Relaxed structures from a DFT study of interstitial Mo in B4C (Cm)

They can include metastable forms and reference structures, such as a clean host or a free molecule. Learned potentials proposed many of the starting structures, and made any amorphous part.

A periodic cell (B96C24Mo, charge -2), relaxed in HSE06:
121
Lattice="-4.8622 0 8.8409 -8.7521 -5.594 -0.0004 8.7521 -5.594 0.0004" pbc="T T T"
B -8.723 -5.58 0.001
B 0.026 -5.607 0.014
C 1.763 -5.591 0
B 5.31 -6.939 0.428
B 0.889 -9.742 0.532
B -3.54 -6.971 0.522
B 0.899 -7.031 0.531
B -3.498 -4.231 0.466
B 5.216 -4.218 0.526
B 0.872 -4.148 0.548
B 0.901 -1.413 0.559
B -2.03 -7.498 1.349
B 3.84 -7.428 1.288
B 2.397 -6.473 1.342
B -1.968 -3.695 1.277
B -1.947 -1.887 1.254
B -0.578 -10.259 1.424
B -2.038 -9.296 1.356
B -4.975 -7.483 1.444
B -6.37 -6.476 1.369
B -0.564 -6.518 1.435
B -6.362 -4.683 1.356
B -0.558 -4.706 1.422
B 2.379 -4.689 1.361
B -4.934 -3.673 1.354
B 3.782 -3.703 1.445
B -0.552 -0.881 1.412
B 5.41 -6.901 2.133
B -3.372 -4.264 2.148
B 0.943 -9.754 2.282
B -3.482 -6.962 2.287
B 0.962 -7.017 2.278
B 0.941 -4.175 2.281
B 5.266 -4.247 2.306
B 0.932 -1.406 2.282
B -2.52 -2.757 2.682
B -4.385 -2.592 2.68
B -2.583 -8.398 2.79
B -6.961 -5.601 2.813
B 1.831 -5.581 2.81
B -4.376 -8.394 2.916
B -8.747 -5.582 2.888
B 0.036 -5.609 2.895
C 1.104 -8.382 3.115
C -3.362 -5.577 3.078
C 5.35 -5.638 3.093
C 1.065 -2.793 3.11
B -0.242 -8.383 3.587
B -0.276 -2.79 3.586
B 4.007 -6.136 3.677
B -4.755 -5.329 3.79
C -1.601 -8.398 4.065
C -6.123 -5.718 4.121
C 2.717 -5.505 4.123
C -1.617 -2.769 4.073
C -5.016 -2.131 4.117
B -2.382 -5.654 4.349
Mo -3.701 -3.765 4.326
C -5.081 -8.386 4.415
C -9.463 -5.595 4.376
C -0.682 -5.609 4.377
B 6.278 -5.604 4.39
B -6.659 -2.77 4.37
B 1.933 -2.808 4.444
B -1.548 -9.77 4.917
B -1.559 -7.048 4.941
B -5.872 -4.375 4.939
B 2.836 -4.197 4.936
B -1.552 -1.405 4.938
B -5.968 -6.998 4.96
B 2.68 -6.818 4.969
B -1.534 -4.172 4.966
B -8.762 -4.717 5.722
B -4.348 -1.938 5.74
B -2.99 -10.269 5.842
B -4.418 -9.276 5.766
B -4.433 -7.483 5.775
B -8.804 -6.517 5.765
B -0.022 -6.527 5.753
B 0.005 -4.737 5.752
B -7.258 -3.748 5.789
B -7.385 -7.513 5.881
B 1.387 -7.509 5.859
B -2.972 -6.516 5.878
B 1.399 -3.721 5.867
B -2.991 -0.875 5.874
B -2.907 -4.703 6.13
B -4.205 -3.669 6.317
B -5.872 -6.981 6.712
B -1.449 -7.047 6.678
B 2.915 -6.967 6.696
B -10.208 -4.19 6.657
B -1.341 -4.195 6.708
B 2.913 -4.215 6.695
B -1.498 -1.453 6.692
B -5.842 -4.22 6.765
B -4.983 -8.387 7.223
B -9.353 -5.613 7.187
B -0.536 -5.627 7.192
B -6.793 -8.405 7.346
B -11.141 -5.594 7.323
B -6.803 -2.789 7.3
B -2.316 -5.655 7.379
B -5.058 -2.771 7.399
C -1.324 -8.418 7.466
C 3.073 -5.589 7.511
C -1.489 -2.839 7.507
C -5.727 -5.624 7.562
B -3.017 -3.061 7.654
B -2.67 -8.402 7.952
B -7.071 -5.6 8.009
B 1.724 -5.573 7.954
C -4.002 -8.385 8.497
C -8.424 -5.607 8.481
C 0.392 -5.564 8.47
C -4.086 -2.749 8.634
C -7.558 -8.394 8.822
B -0.461 -8.39 8.768
C -11.864 -5.586 8.831
C -7.502 -2.779 8.75
B -0.603 -2.797 8.837

A periodic cell (B96C24Mo, charge -3, net moment 1 μB), relaxed in HSE06:
121
Lattice="-4.8622 0 8.8409 -8.7521 -5.594 -0.0004 8.7521 -5.594 0.0004" pbc="T T T"
B 0.024 -5.603 0.007
B 5.31 -6.947 0.429
B 0.885 -9.745 0.529
B -3.526 -6.966 0.519
B 0.9 -7.028 0.53
B -3.506 -4.233 0.476
B 5.227 -4.22 0.523
B 0.874 -4.141 0.542
B 0.899 -1.419 0.554
B 3.84 -7.428 1.29
B 2.399 -6.472 1.343
B -1.974 -3.7 1.283
B -1.951 -1.894 1.26
B -0.578 -10.262 1.421
B -2.031 -9.293 1.355
B -4.967 -7.482 1.438
B -2.022 -7.494 1.351
B -6.371 -6.481 1.363
B -0.56 -6.516 1.431
B -6.367 -4.687 1.353
B -0.557 -4.706 1.419
B 2.381 -4.688 1.359
B -4.942 -3.671 1.36
B 3.79 -3.703 1.441
B -0.555 -0.886 1.41
B 5.411 -6.905 2.135
B -3.384 -4.262 2.161
B 0.94 -9.757 2.277
B -3.479 -6.961 2.286
B 0.966 -7.02 2.278
B 0.942 -4.178 2.278
B 5.276 -4.243 2.302
B 0.928 -1.409 2.276
B -2.526 -2.763 2.69
B -4.404 -2.587 2.693
B -2.571 -8.396 2.789
B -6.964 -5.609 2.803
B 1.839 -5.581 2.811
B -4.37 -8.393 2.911
B -8.748 -5.583 2.885
B 0.038 -5.612 2.892
C 1.103 -8.389 3.104
C -3.378 -5.581 3.085
C 5.361 -5.63 3.085
C 1.062 -2.796 3.108
B -0.28 -2.792 3.585
B -0.213 -8.383 3.666
B 4.032 -6.13 3.694
B -4.768 -5.32 3.817
C -1.6 -8.401 4.072
C -6.143 -5.723 4.112
C 2.722 -5.511 4.128
C -1.616 -2.771 4.08
C -4.981 -2.089 4.114
C -5.082 -8.388 4.41
B -2.389 -5.658 4.353
C -9.464 -5.596 4.378
C -0.69 -5.614 4.374
B 6.278 -5.603 4.39
Mo -3.707 -3.763 4.366
B -6.652 -2.793 4.361
B 1.93 -2.811 4.443
B -1.549 -9.772 4.921
B -1.572 -7.052 4.944
B -5.918 -4.362 4.919
B 2.835 -4.201 4.933
B -1.554 -1.405 4.942
B -5.977 -6.996 4.953
B 2.648 -6.833 4.978
B -1.536 -4.178 4.973
B -0.031 -6.541 5.745
B -8.766 -4.719 5.733
B -4.347 -1.924 5.744
B -2.989 -10.267 5.842
B -4.419 -9.276 5.762
B -4.437 -7.481 5.768
B 1.359 -7.541 5.831
B -8.808 -6.518 5.769
B 0.007 -4.748 5.752
B -7.292 -3.75 5.82
B -7.387 -7.516 5.881
B -2.979 -6.511 5.877
B 1.4 -3.725 5.867
B -2.995 -0.869 5.88
B -2.905 -4.693 6.137
B -4.131 -3.598 6.355
B -5.872 -6.98 6.706
B -1.46 -7.048 6.68
B 2.922 -6.967 6.676
B -10.211 -4.192 6.661
B -5.814 -4.225 6.724
B -1.329 -4.196 6.711
B 2.913 -4.216 6.693
B -1.496 -1.454 6.697
B -4.982 -8.386 7.217
B -9.356 -5.614 7.194
B -0.536 -5.632 7.19
B -6.791 -8.403 7.344
B -11.142 -5.594 7.325
B -6.812 -2.815 7.306
B -2.318 -5.653 7.38
B -5.099 -2.768 7.408
C -1.325 -8.419 7.47
C -5.716 -5.621 7.544
C 3.074 -5.589 7.506
C -1.461 -2.838 7.512
B -2.995 -3.042 7.629
B 1.723 -5.598 7.938
B -2.67 -8.399 7.958
B -7.072 -5.537 7.957
C -4.005 -8.384 8.496
C -8.415 -5.604 8.481
C 0.395 -5.571 8.469
C -4.081 -2.747 8.622
C -7.548 -8.391 8.822
B -0.467 -8.392 8.775
B -13.59 -5.584 8.839
C -11.867 -5.591 8.829
C -3.1 -5.589 8.839
C -7.503 -2.789 8.756
B -0.585 -2.795 8.835

A periodic cell (B96C24Mo, charge -4), relaxed in HSE06:
121
Lattice="-4.8622 0 8.8409 -8.7521 -5.594 -0.0004 8.7521 -5.594 0.0004" pbc="T T T"
B 5.31 -6.95 0.427
B 0.881 -9.747 0.53
B -3.509 -6.957 0.519
B 0.899 -7.024 0.53
B -3.517 -4.234 0.482
B 5.24 -4.219 0.523
B 0.875 -4.134 0.532
B 0.892 -1.423 0.55
B 3.836 -7.424 1.291
B 2.393 -6.471 1.343
B -1.978 -3.701 1.285
B -1.956 -1.896 1.256
B -0.577 -10.263 1.419
B -2.018 -9.288 1.356
B -4.956 -7.479 1.438
B -2.01 -7.488 1.356
B -6.374 -6.484 1.359
B -0.558 -6.512 1.427
B -6.374 -4.689 1.355
B -0.557 -4.704 1.411
B 2.383 -4.687 1.355
B -4.949 -3.667 1.368
B 3.801 -3.699 1.442
B -0.56 -0.887 1.406
B 5.415 -6.901 2.136
B -3.387 -4.26 2.167
B 0.931 -9.753 2.276
B -3.47 -6.957 2.294
B 0.961 -7.029 2.28
B 0.941 -4.18 2.272
B 5.295 -4.234 2.299
B 0.921 -1.411 2.271
B -2.531 -2.763 2.692
B -4.415 -2.569 2.702
B -2.533 -8.391 2.799
B -6.972 -5.614 2.796
B 1.841 -5.583 2.811
B -4.353 -8.392 2.912
B -8.753 -5.582 2.881
B 0.036 -5.614 2.886
C 1.094 -8.396 3.09
C -3.389 -5.574 3.094
C 5.374 -5.616 3.078
C 1.053 -2.798 3.108
B -0.29 -2.794 3.581
B 4.062 -6.124 3.707
B -4.784 -5.31 3.836
B -0.102 -8.385 3.923
C -1.571 -8.403 4.093
C -6.158 -5.729 4.103
C 2.731 -5.522 4.125
C -1.624 -2.774 4.082
C -4.94 -2.055 4.119
B -6.634 -2.823 4.325
C -5.08 -8.392 4.407
B -2.402 -5.657 4.361
C -9.473 -5.6 4.38
C -0.704 -5.61 4.369
B 6.278 -5.6 4.393
Mo -3.717 -3.761 4.366
B 1.928 -2.817 4.441
B -1.564 -9.77 4.932
B -5.985 -6.998 4.949
B -5.954 -4.349 4.905
B 2.832 -4.21 4.932
B -1.558 -1.407 4.946
B -1.598 -7.061 4.954
B 2.618 -6.861 4.978
B -1.537 -4.181 4.977
B -0.047 -6.545 5.723
B 0.007 -4.753 5.749
B -8.781 -4.732 5.739
B -4.34 -1.92 5.737
B -2.994 -10.271 5.847
B -4.423 -9.278 5.763
B 1.311 -7.588 5.766
B -4.445 -7.482 5.765
B -8.816 -6.526 5.776
B -7.342 -3.766 5.835
B -7.39 -7.522 5.881
B -2.989 -6.508 5.882
B 1.399 -3.729 5.866
B -3 -0.869 5.886
B -2.905 -4.695 6.133
B -4.058 -3.544 6.38
B -5.876 -6.98 6.703
B -1.469 -7.047 6.682
B -10.22 -4.198 6.669
B -5.773 -4.234 6.674
B -1.326 -4.195 6.713
B 2.912 -4.218 6.693
B -1.498 -1.458 6.702
B -5.807 -1.381 6.654
B -4.985 -8.386 7.215
B -9.365 -5.622 7.204
B -0.532 -5.635 7.185
B -6.789 -8.402 7.342
B -11.145 -5.601 7.33
B -6.838 -2.855 7.293
B -2.32 -5.649 7.38
B -5.136 -2.773 7.401
C -1.328 -8.42 7.473
C -5.712 -5.617 7.522
C 3.077 -5.596 7.498
C -1.437 -2.838 7.522
B -2.973 -3.007 7.61
B 1.727 -5.621 7.924
B -7.083 -5.439 7.88
B -2.671 -8.397 7.963
C -4.007 -8.384 8.494
C -8.402 -5.599 8.477
C 0.402 -5.574 8.464
C -4.083 -2.744 8.604
C -7.537 -8.386 8.823
B -0.473 -8.392 8.782
B -13.593 -5.586 8.836
C -11.871 -5.595 8.829
B -4.845 -5.6 8.837
C -3.102 -5.585 8.835
C -7.507 -2.798 8.755
B -0.564 -2.792 8.839

A periodic cell (B96C24Mo, charge +4, net moment 2 μB), relaxed in HSE06:
121
Lattice="-4.8622 0 8.8409 -8.7521 -5.594 -0.0004 8.7521 -5.594 0.0004" pbc="T T T"
B 0.866 -9.738 0.513
B -3.519 -6.964 0.509
B 0.868 -7.049 0.511
B 5.151 -6.919 0.499
B -3.596 -4.266 0.497
B 0.912 -4.199 0.505
B 5.236 -4.225 0.509
B 0.907 -1.403 0.511
B -2.013 -9.287 1.328
B -2.012 -7.499 1.324
B -6.335 -6.457 1.316
B 2.358 -6.525 1.33
B -6.392 -4.671 1.328
B 2.419 -4.737 1.315
B -2.161 -3.734 1.256
B -2.162 -1.855 1.256
B -0.579 -10.243 1.429
B -4.947 -7.483 1.426
B 3.758 -7.494 1.433
B -0.579 -6.538 1.428
B -0.564 -4.798 1.403
B -4.995 -3.692 1.434
B 3.804 -3.705 1.429
B -0.58 -0.791 1.404
Mo -0.534 -2.795 2.218
B 0.943 -9.742 2.271
B -7.654 -6.972 2.308
B -3.436 -6.971 2.256
B 0.941 -7.046 2.268
B 5.248 -6.95 2.275
B -3.502 -4.236 2.271
B 1.084 -4.229 2.302
B 5.316 -4.216 2.257
B -2.555 -8.39 2.776
B 1.844 -5.646 2.803
B -6.906 -5.548 2.804
B -2.622 -2.796 2.835
B -4.336 -8.39 2.899
B -8.728 -5.567 2.931
B 0.026 -5.631 2.927
B -4.406 -2.797 2.923
C 1.071 -8.394 3.099
C -3.306 -5.6 3.075
C 5.446 -5.587 3.08
C 1.196 -2.809 3.179
B -0.274 -8.394 3.589
B -4.641 -5.595 3.574
B 4.109 -5.589 3.576
C -1.621 -8.391 4.071
C -5.978 -5.578 4.091
C 2.771 -5.607 4.091
C -1.5 -2.796 4.113
B -6.669 -8.389 4.429
C -5.01 -8.388 4.413
B 1.935 -8.392 4.422
C -9.477 -5.579 4.39
B -2.458 -5.604 4.403
C -0.727 -5.613 4.384
B 6.295 -5.588 4.406
C -5.096 -2.797 4.414
B 0.126 -2.841 4.477
B -1.577 -9.748 4.932
B -1.575 -7.036 4.929
B -5.907 -6.923 4.947
B 2.842 -4.262 4.946
B -1.606 -4.177 4.934
B -1.596 -1.416 4.937
B 2.811 -6.963 4.953
B -5.942 -4.224 4.953
B -8.853 -6.49 5.717
B -0.058 -6.5 5.745
B -8.811 -4.689 5.748
B -0.108 -4.697 5.7
B -3.012 -10.282 5.848
B -4.429 -9.3 5.768
B -7.386 -7.49 5.814
B -4.427 -7.487 5.769
B 1.361 -7.479 5.841
B -3.011 -6.498 5.849
B -3.032 -4.688 5.848
B -7.394 -3.703 5.844
B -4.446 -3.698 5.78
B 1.369 -3.682 5.814
B -4.444 -1.9 5.778
B -3.029 -0.904 5.85
B -1.493 -9.766 6.678
B -5.871 -6.956 6.698
B -1.487 -7.012 6.674
B 2.87 -6.969 6.698
B -5.885 -4.215 6.697
B -1.519 -4.168 6.684
B 2.878 -4.231 6.697
B -1.518 -1.423 6.685
B -5.023 -8.391 7.215
B -9.374 -5.605 7.194
B -0.618 -5.576 7.189
B -5.014 -2.796 7.227
B -6.815 -8.389 7.323
B -11.164 -5.591 7.31
B -2.41 -5.595 7.307
B -6.822 -2.794 7.304
C -1.391 -8.386 7.49
C -5.75 -5.59 7.519
C 3.004 -5.594 7.518
C -1.384 -2.796 7.504
B -2.741 -8.392 7.952
B -7.102 -5.595 7.979
B 1.652 -5.592 7.981
B -2.727 -2.794 7.997
C -4.072 -8.393 8.49
C -8.445 -5.609 8.484
C 0.308 -5.578 8.484
C -4.072 -2.799 8.539
B -4.855 -11.163 8.813
C -7.534 -8.391 8.801
B -0.546 -8.391 8.811
C -11.878 -5.579 8.803
B -4.852 -5.622 8.813
C -3.122 -5.614 8.8
C -7.611 -2.796 8.753
B -0.51 -2.798 8.83

A periodic cell (B96C24Mo, charge +6), relaxed in HSE06:
121
Lattice="-4.8622 0 8.8409 -8.7521 -5.594 -0.0004 8.7521 -5.594 0.0004" pbc="T T T"
B 0.864 -9.759 0.506
B -3.498 -6.967 0.499
B 0.865 -7.025 0.505
B 5.165 -6.912 0.455
B -3.582 -4.277 0.459
B 0.927 -4.153 0.479
B 5.258 -4.224 0.499
B 0.93 -1.445 0.479
B -1.995 -9.296 1.327
B -1.994 -7.493 1.323
B -6.327 -6.489 1.306
B 2.357 -6.485 1.317
B -6.395 -4.705 1.315
B 2.422 -4.7 1.308
B -2.149 -3.7 1.262
B -2.15 -1.904 1.255
B -0.576 -10.274 1.427
B -4.929 -7.49 1.415
B 3.748 -7.476 1.394
B -0.578 -6.51 1.424
B -0.53 -4.718 1.415
B -5.003 -3.713 1.394
B 3.824 -3.7 1.417
B -0.532 -0.876 1.421
B -3.422 -6.974 2.247
B 5.225 -6.924 2.234
B -3.525 -4.264 2.233
B 5.332 -4.217 2.246
B 0.947 -9.751 2.258
B -7.696 -7.005 2.295
B 0.943 -7.032 2.257
B 1.041 -4.188 2.295
Mo -0.626 -2.795 2.528
B -2.535 -8.392 2.771
B -6.912 -5.569 2.802
B 1.837 -5.621 2.801
B -2.751 -2.799 2.763
B -4.311 -8.393 2.887
B -8.726 -5.559 2.923
B 0.026 -5.633 2.922
B -4.464 -2.801 2.889
C 1.07 -8.393 3.075
C -3.303 -5.597 3.062
C 5.45 -5.595 3.066
C 1.2 -2.797 3.213
B -0.27 -8.39 3.575
B -4.641 -5.601 3.557
B 4.111 -5.586 3.557
C -1.611 -8.39 4.071
C -5.976 -5.588 4.08
C 2.774 -5.599 4.077
C -1.737 -2.797 4.091
B -6.587 -8.393 4.411
C -4.96 -8.385 4.411
B 1.928 -8.392 4.403
C -9.475 -5.588 4.366
B -2.454 -5.608 4.387
C -0.725 -5.595 4.364
B 6.299 -5.584 4.39
C -5.11 -2.797 4.389
B 0.391 -2.79 4.785
B -1.567 -9.753 4.917
B -1.561 -7.028 4.915
B 2.807 -6.962 4.932
B -5.849 -6.912 4.95
B 2.902 -4.277 4.947
B -5.943 -4.226 4.932
B -1.628 -4.165 4.911
B -1.618 -1.43 4.912
B -8.862 -6.559 5.664
B -0.04 -6.474 5.72
B -8.793 -4.715 5.716
B -0.114 -4.633 5.661
B -4.446 -1.901 5.749
B -2.989 -10.293 5.84
B -4.384 -9.301 5.768
B -7.294 -7.488 5.845
B -4.381 -7.485 5.771
B 1.364 -7.474 5.824
B -2.986 -6.491 5.842
B -3.036 -4.683 5.839
B -7.389 -3.711 5.827
B -4.447 -3.695 5.752
B 1.456 -3.694 5.843
B -3.034 -0.911 5.841
B -1.46 -6.999 6.657
B 2.875 -6.973 6.677
B -5.816 -6.948 6.709
B -10.217 -4.189 6.659
B -5.877 -4.212 6.677
B -1.519 -4.153 6.675
B 2.934 -4.241 6.706
B -1.518 -1.44 6.676
B -4.971 -8.392 7.223
B -9.357 -5.636 7.175
B -0.604 -5.549 7.172
B -5.005 -2.795 7.198
B -11.156 -5.603 7.3
B -2.404 -5.586 7.3
B -6.807 -2.796 7.291
B -6.753 -8.392 7.352
C -1.368 -8.39 7.455
C -5.731 -5.576 7.51
C 3.025 -5.61 7.51
C -1.344 -2.797 7.489
B -2.698 -2.799 7.938
B -2.711 -8.387 7.952
B -7.086 -5.591 7.96
B 1.669 -5.597 7.959
C -4.039 -8.392 8.51
C -8.43 -5.623 8.46
C 0.326 -5.566 8.46
C -4.035 -2.798 8.48
C -7.601 -2.795 8.743
C -7.503 -8.391 8.804
B -0.541 -8.394 8.784
C -11.871 -5.601 8.796
B -4.842 -5.585 8.803
C -3.118 -5.587 8.796
B -0.483 -2.799 8.817
B -4.842 -0.012 8.803

A periodic cell (B96C24Mo, charge +5, net moment 1 μB), relaxed in HSE06:
121
Lattice="-4.8622 0 8.8409 -8.7521 -5.594 -0.0004 8.7521 -5.594 0.0004" pbc="T T T"
B 0.874 -9.742 0.502
B -3.504 -6.966 0.497
B 0.878 -7.045 0.5
B 5.174 -6.916 0.484
B -3.576 -4.272 0.485
B 0.933 -4.189 0.482
B 5.25 -4.225 0.497
B 0.933 -1.413 0.484
B -2 -9.291 1.319
B -1.998 -7.5 1.313
B -6.319 -6.461 1.302
B 2.368 -6.517 1.32
B -6.383 -4.677 1.318
B 2.434 -4.732 1.304
B -2.141 -3.723 1.267
B -2.142 -1.875 1.271
B -0.568 -10.254 1.422
B -4.932 -7.484 1.413
B 3.773 -7.486 1.422
B -0.57 -6.53 1.417
B -0.529 -4.777 1.399
B -4.98 -3.702 1.421
B 3.819 -3.704 1.416
B -0.539 -0.82 1.409
B -3.423 -6.974 2.244
B 5.329 -4.215 2.245
B 0.952 -9.741 2.26
B -7.659 -6.97 2.28
B 0.95 -7.044 2.258
B 5.255 -6.935 2.265
B -3.494 -4.251 2.263
B 1.082 -4.23 2.279
Mo -0.538 -2.798 2.328
B -2.54 -8.39 2.765
B -6.899 -5.551 2.797
B 1.853 -5.641 2.795
B -2.65 -2.795 2.825
B -4.321 -8.39 2.886
B -8.722 -5.559 2.927
B 0.033 -5.631 2.924
B -4.408 -2.801 2.915
C 1.077 -8.393 3.089
C -3.299 -5.604 3.069
C 5.452 -5.585 3.074
C 1.221 -2.799 3.16
B -0.268 -8.391 3.582
B -4.635 -5.602 3.566
B 4.115 -5.584 3.568
C -1.614 -8.39 4.064
C -5.972 -5.579 4.082
C 2.777 -5.608 4.081
C -1.542 -2.795 4.12
B -6.636 -8.392 4.407
C -4.989 -8.387 4.401
B 1.94 -8.391 4.413
C -9.473 -5.574 4.379
B -2.452 -5.609 4.395
C -0.722 -5.61 4.375
B 6.3 -5.58 4.398
C -5.09 -2.797 4.405
B 0.165 -2.799 4.57
B -1.568 -9.743 4.923
B -1.566 -7.036 4.921
B 2.816 -6.963 4.943
B -5.889 -6.92 4.935
B 2.859 -4.27 4.935
B -5.934 -4.225 4.943
B -1.608 -4.181 4.93
B -1.604 -1.411 4.931
B -8.857 -6.5 5.689
B -0.047 -6.499 5.736
B -8.799 -4.69 5.734
B -0.108 -4.69 5.683
B -3.002 -10.281 5.841
B -4.418 -9.301 5.758
B -7.37 -7.497 5.79
B -4.414 -7.485 5.761
B 1.37 -7.478 5.835
B -3.001 -6.499 5.843
B -3.028 -4.69 5.844
B -7.384 -3.705 5.838
B -4.438 -3.698 5.767
B 1.383 -3.684 5.791
B -4.437 -1.899 5.765
B -3.027 -0.902 5.846
B -1.479 -9.767 6.67
B -5.857 -6.954 6.69
B -1.474 -7.012 6.668
B 2.88 -6.97 6.688
B -5.874 -4.215 6.687
B -1.513 -4.169 6.679
B 2.893 -4.234 6.688
B -1.514 -1.423 6.679
B -5.014 -8.392 7.207
B -9.362 -5.61 7.184
B -0.607 -5.574 7.181
B -5.001 -2.796 7.213
B -6.806 -8.391 7.312
B -11.155 -5.589 7.302
B -2.401 -5.597 7.3
B -6.802 -2.795 7.304
C -1.374 -8.388 7.485
C -5.738 -5.589 7.508
C 3.018 -5.597 7.509
C -1.361 -2.796 7.488
B -2.728 -8.391 7.945
B -7.09 -5.597 7.964
B 1.664 -5.592 7.965
B -2.708 -2.798 7.965
C -4.062 -8.394 8.482
C -8.432 -5.612 8.471
C 0.322 -5.578 8.472
C -4.048 -2.799 8.512
B -4.841 -11.172 8.802
C -7.52 -8.392 8.79
B -0.533 -8.392 8.807
C -11.865 -5.581 8.792
B -4.84 -5.616 8.801
C -3.111 -5.611 8.79
C -7.592 -2.795 8.761
B -0.495 -2.799 8.817

A periodic cell (B96C24Mo, charge +3, net moment 3 μB), relaxed in HSE06:
121
Lattice="-4.8622 0 8.8409 -8.7521 -5.594 -0.0004 8.7521 -5.594 0.0004" pbc="T T T"
B -4.318 -8.393 0.029
B -4.373 -2.797 0.01
B 0.85 -9.707 0.517
B 0.851 -7.073 0.516
B 5.25 -6.959 0.537
B -3.396 -6.923 0.506
B 5.358 -4.266 0.506
B -3.5 -4.228 0.536
B 0.801 -4.245 0.463
B 0.806 -1.348 0.461
B -6.346 -6.253 1.316
B 2.41 -4.933 1.311
B -2 -3.697 1.349
Mo 2.304 -2.8 1.253
B -2 -1.898 1.347
B -0.573 -10.248 1.44
B -1.961 -9.278 1.354
B -1.96 -7.505 1.352
B -4.796 -7.172 1.426
B 2.356 -6.614 1.375
B -0.573 -6.531 1.441
B -0.603 -4.72 1.427
B -6.395 -4.574 1.371
B 3.957 -4.016 1.423
B -0.603 -0.87 1.427
B 3.824 -7.5 1.453
B -4.929 -3.683 1.455
B 0.908 -9.72 2.29
B 0.909 -7.057 2.289
B 5.332 -6.969 2.291
B -7.861 -6.927 2.282
B -3.357 -6.922 2.282
B 0.889 -4.256 2.283
B 5.397 -4.264 2.282
B -3.42 -4.216 2.289
B -2.562 -8.39 2.793
B 1.792 -5.663 2.817
B -6.961 -5.519 2.819
B -2.54 -2.795 2.804
B -4.396 -8.392 2.871
B -8.758 -5.55 2.928
B -0.007 -5.634 2.928
B -4.338 -2.796 2.929
C 1.125 -2.794 3.046
C 1.037 -8.389 3.139
C -3.274 -5.579 3.126
C 5.477 -5.606 3.127
B -0.264 -2.796 3.484
B -0.305 -8.388 3.625
B -4.631 -5.567 3.586
B 4.119 -5.619 3.586
C -1.654 -8.389 4.101
C -5.987 -5.581 4.07
C 2.764 -5.605 4.07
C -1.565 -2.795 4.089
B -6.807 -8.391 4.428
C -5.085 -8.39 4.382
C -9.465 -5.588 4.419
B -2.424 -5.58 4.445
C -0.713 -5.596 4.419
B -6.814 -2.797 4.433
C -5.084 -2.795 4.407
B -2.425 -0.015 4.446
B 2.81 -6.957 4.95
B -5.942 -6.946 4.928
B -5.94 -4.229 4.948
B 2.812 -4.241 4.927
B -1.578 -9.751 4.963
B -1.577 -7.03 4.962
B -1.547 -4.152 4.96
B -1.545 -1.44 4.959
B -4.435 -9.294 5.749
B -4.435 -7.491 5.746
B -7.391 -7.479 5.841
B -8.807 -6.489 5.777
B -0.064 -6.5 5.778
B -8.815 -4.691 5.775
B -0.054 -4.7 5.776
B -4.444 -3.695 5.77
B 1.362 -3.707 5.844
B -4.444 -1.9 5.768
B -3.012 -10.281 5.863
B 1.365 -7.48 5.863
B -3.014 -6.498 5.864
B -3.008 -4.668 5.874
B -7.388 -3.705 5.863
B -3.006 -0.922 5.876
B -1.493 -9.754 6.704
B -5.872 -6.971 6.67
B -1.494 -7.025 6.703
B 2.878 -6.959 6.697
B -5.875 -4.227 6.694
B -1.493 -4.179 6.723
B 2.882 -4.215 6.669
B -1.492 -1.413 6.722
B -5 -8.39 7.186
B -9.375 -5.582 7.23
B -0.623 -5.604 7.23
B -5.036 -2.796 7.208
B -6.784 -8.39 7.304
B -11.17 -5.565 7.333
B -2.419 -5.623 7.333
B -6.806 -2.797 7.337
C -1.358 -8.39 7.537
C -5.732 -5.61 7.499
C 3.019 -5.576 7.5
C -1.313 -2.795 7.574
B -2.739 -2.805 7.677
B -7.082 -5.563 7.95
B 1.669 -5.622 7.948
B -2.715 -8.391 7.971
C -4.063 -8.39 8.476
C -8.404 -5.568 8.497
C 0.347 -5.618 8.495
C -4.016 -2.799 8.46
B -4.902 -11.126 8.825
C -7.482 -8.39 8.812
B -4.9 -5.656 8.824
C -3.17 -5.674 8.798
C -11.922 -5.511 8.798
C -7.514 -2.796 8.829
